Relaxed structures: Imm2 Cu2SnTe3(101) on P63/mmc Mg(0001)

3 cells of Cu2SnTe3(101) on 16 of Mg(0001), with [010] along [11-20]; the film is strained by −2.5% and −2.7% in the plane and +2.2% along its normal. The learned potential PET-MAD placed the film on the substrate, for up to three pairs of terminations. DFT then relaxed up to 6 Å on each side of the interface, with the rest of the substrate held and the rest of the film rigid, and the same atoms of each slab alone.

The interface (24 Cu, 80 Mg, 12 Sn and 36 Te atoms), relaxed in r2SCAN+rVV10:
152
Lattice="12.567 0 0 -6.2835 10.8834 0 0 0 38.4" pbc="T T F"
Mg 1.571 0.907 6.915
Mg 4.713 0.907 6.915
Mg 7.855 0.907 6.915
Mg 10.996 0.907 6.915
Mg 0 3.628 6.915
Mg 3.142 3.628 6.915
Mg 6.284 3.628 6.915
Mg 9.425 3.628 6.915
Mg -1.571 6.349 6.915
Mg 1.571 6.349 6.915
Mg 4.713 6.349 6.915
Mg 7.855 6.349 6.915
Mg -3.142 9.07 6.915
Mg 0 9.07 6.915
Mg 3.142 9.07 6.915
Mg 6.284 9.07 6.915
Mg 0.001 1.813 9.531
Mg 3.143 1.813 9.531
Mg 6.285 1.813 9.531
Mg 9.427 1.813 9.531
Mg -1.57 4.534 9.531
Mg 1.572 4.534 9.531
Mg 4.714 4.534 9.531
Mg 7.856 4.534 9.531
Mg -3.14 7.255 9.531
Mg 0.001 7.255 9.531
Mg 3.143 7.255 9.531
Mg 6.285 7.255 9.531
Mg -4.711 9.975 9.531
Mg -1.57 9.975 9.531
Mg 1.572 9.975 9.531
Mg 4.714 9.975 9.531
Mg 1.571 0.907 12.128
Mg 4.713 0.907 12.128
Mg 7.854 0.907 12.128
Mg 10.996 0.907 12.128
Mg 0 3.628 12.128
Mg 3.142 3.628 12.128
Mg 6.283 3.628 12.128
Mg 9.425 3.628 12.128
Mg -1.571 6.349 12.128
Mg 1.571 6.349 12.128
Mg 4.713 6.349 12.128
Mg 7.854 6.349 12.128
Mg -3.142 9.069 12.128
Mg 0 9.069 12.128
Mg 3.142 9.069 12.128
Mg 6.283 9.069 12.128
Mg -0.076 1.802 14.617
Mg 3.217 1.81 14.611
Mg -1.626 4.584 14.628
Mg 1.573 4.571 14.586
Mg 4.761 4.579 14.624
Mg 7.847 4.564 14.734
Mg 6.287 7.234 14.748
Mg -4.717 9.872 14.659
Mg 6.315 1.78 14.757
Mg 9.381 1.78 14.758
Mg -3.154 7.232 14.751
Mg -1.555 9.973 14.818
Mg 4.69 9.969 14.819
Mg -0.048 7.263 14.856
Mg 3.178 7.262 14.861
Mg 1.562 9.921 14.905
Mg 1.583 0.905 16.882
Mg -0.043 3.631 16.95
Mg 3.188 3.617 16.954
Mg 6.254 3.596 17.223
Mg 9.465 3.602 17.213
Mg -3.126 9.089 17.328
Mg 6.282 9.102 17.332
Mg 1.569 6.409 17.352
Mg 4.677 1.015 17.515
Mg 11.043 1.024 17.502
Mg -1.602 6.243 17.495
Mg 4.745 6.239 17.511
Mg 7.853 6.516 17.544
Mg 7.859 0.789 17.594
Mg -0.121 9.046 17.833
Mg 3.267 9.051 17.834
Cu -1.224 3.572 19.23
Cu 4.372 3.604 19.236
Te 1.573 4.108 19.162
Cu -2.523 7.641 19.501
Cu 5.742 7.627 19.485
Cu 5.946 0.215 19.631
Cu 9.809 0.226 19.639
Sn 1.585 0.605 19.625
Sn 7.879 4.181 19.687
Sn 1.606 7.143 20.261
Te -4.678 8.717 20.423
Te 7.874 1.498 20.698
Te -2.336 5.353 20.732
Te 5.532 5.356 20.738
Te -0.818 1.533 20.792
Te 4.004 1.533 20.771
Te -0.619 8.859 20.817
Te 3.841 8.862 20.798
Sn 1.599 5.726 23.01
Cu -0.509 1.771 23.337
Cu 3.731 1.761 23.326
Cu -2.504 5.377 23.29
Cu 5.723 5.383 23.294
Cu 3.801 8.993 23.335
Sn -4.681 9.133 23.324
Cu -0.57 9.008 23.353
Sn 7.884 1.823 23.521
Te 1.614 2.987 24.008
Te 7.895 6.422 24.106
Te 1.62 9.984 24.142
Te 5.618 3.091 24.356
Te 10.158 3.082 24.357
Te -0.665 6.719 24.356
Te 3.875 6.71 24.357
Te -2.409 10.338 24.357
Te 5.618 10.347 24.356
Cu 5.74 2.897 26.885
Cu 10.032 2.901 26.891
Cu -0.543 6.525 26.885
Cu 3.749 6.528 26.891
Cu -2.535 10.156 26.891
Cu 5.74 10.152 26.885
Sn 1.603 3.032 26.991
Sn 7.886 6.66 26.991
Sn 1.603 10.288 26.991
Te 1.601 0.346 27.755
Te 7.885 3.974 27.755
Te 1.601 7.601 27.755
Te 5.623 0.612 27.939
Te 10.153 0.61 27.939
Te -0.661 4.24 27.939
Te 3.87 4.238 27.939
Te -2.414 7.865 27.939
Te 5.623 7.868 27.939
Cu 5.804 0.52 30.488
Cu 9.98 0.518 30.489
Cu -0.479 4.148 30.488
Cu 3.697 4.146 30.489
Cu -2.587 7.774 30.489
Cu 5.804 7.775 30.488
Sn 1.606 0.508 30.66
Sn 7.889 4.136 30.66
Sn 1.606 7.764 30.66
Te 7.892 1.532 31.521
Te -0.646 1.819 31.499
Te 3.861 1.816 31.499
Te 1.609 5.159 31.521
Te -2.422 5.444 31.499
Te 5.637 5.447 31.499
Te -4.675 8.787 31.521
Te -0.646 9.075 31.499
Te 3.862 9.072 31.499

The strained slab of Imm2 Cu2SnTe3(101) alone (24 Cu, 12 Sn and 36 Te atoms), relaxed in r2SCAN+rVV10:
72
Lattice="12.567 0 0 -6.2835 10.8834 0 0 0 26.88" pbc="T T F"
Te 1.614 5.052 7.016
Sn 1.608 0.523 7.526
Sn 7.89 4.204 7.561
Cu -0.291 4.076 8.321
Cu 3.515 4.065 8.313
Cu 5.731 0.418 8.905
Cu 10.053 0.427 8.9
Te 7.893 1.603 8.926
Sn 1.609 6.983 8.988
Cu -2.61 7.533 8.992
Cu 5.804 7.527 8.969
Te -4.681 8.846 8.969
Te -0.53 8.825 9.037
Te 3.739 8.836 9.038
Te -0.422 1.692 9.137
Te 3.644 1.687 9.148
Te -2.442 5.099 9.143
Te 5.666 5.092 9.147
Sn 1.603 5.622 11.572
Cu -0.57 8.969 11.594
Cu 3.794 8.962 11.595
Cu -0.498 1.739 11.694
Cu 3.721 1.733 11.699
Sn 7.887 1.842 11.743
Cu -2.522 5.341 11.661
Cu 5.747 5.348 11.668
Sn -4.681 9.116 11.766
Te 1.611 2.896 12.486
Te 7.897 6.388 12.511
Te 1.611 9.994 12.494
Te 10.159 3.049 12.739
Te 5.619 3.058 12.739
Te -0.664 6.685 12.739
Te 3.876 6.676 12.739
Te -2.408 10.304 12.739
Te 5.619 10.313 12.739
Cu 5.742 2.863 15.267
Cu 10.033 2.867 15.273
Cu -0.542 6.491 15.267
Cu 3.75 6.495 15.273
Cu -2.534 10.123 15.273
Cu 5.742 10.119 15.267
Sn 1.604 2.998 15.373
Sn 7.888 6.626 15.373
Sn 1.604 10.254 15.373
Te 1.602 0.312 16.137
Te 7.886 3.94 16.137
Te 1.602 7.568 16.137
Te 5.624 0.578 16.321
Te 10.154 0.576 16.321
Te -0.66 4.206 16.321
Te 3.871 4.204 16.321
Te -2.413 7.832 16.321
Te 5.624 7.834 16.321
Cu 5.805 0.486 18.87
Cu 9.981 0.485 18.871
Cu -0.478 4.114 18.87
Cu 3.698 4.112 18.871
Cu -2.586 7.74 18.871
Cu 5.805 7.742 18.87
Sn 1.607 0.475 19.042
Sn 7.89 4.103 19.042
Sn 1.607 7.73 19.042
Te 7.893 1.498 19.903
Te -0.645 1.786 19.881
Te 3.863 1.782 19.881
Te 1.61 5.126 19.903
Te -2.421 5.41 19.881
Te 5.638 5.414 19.881
Te -4.674 8.754 19.903
Te -0.645 9.041 19.881
Te 3.863 9.038 19.881
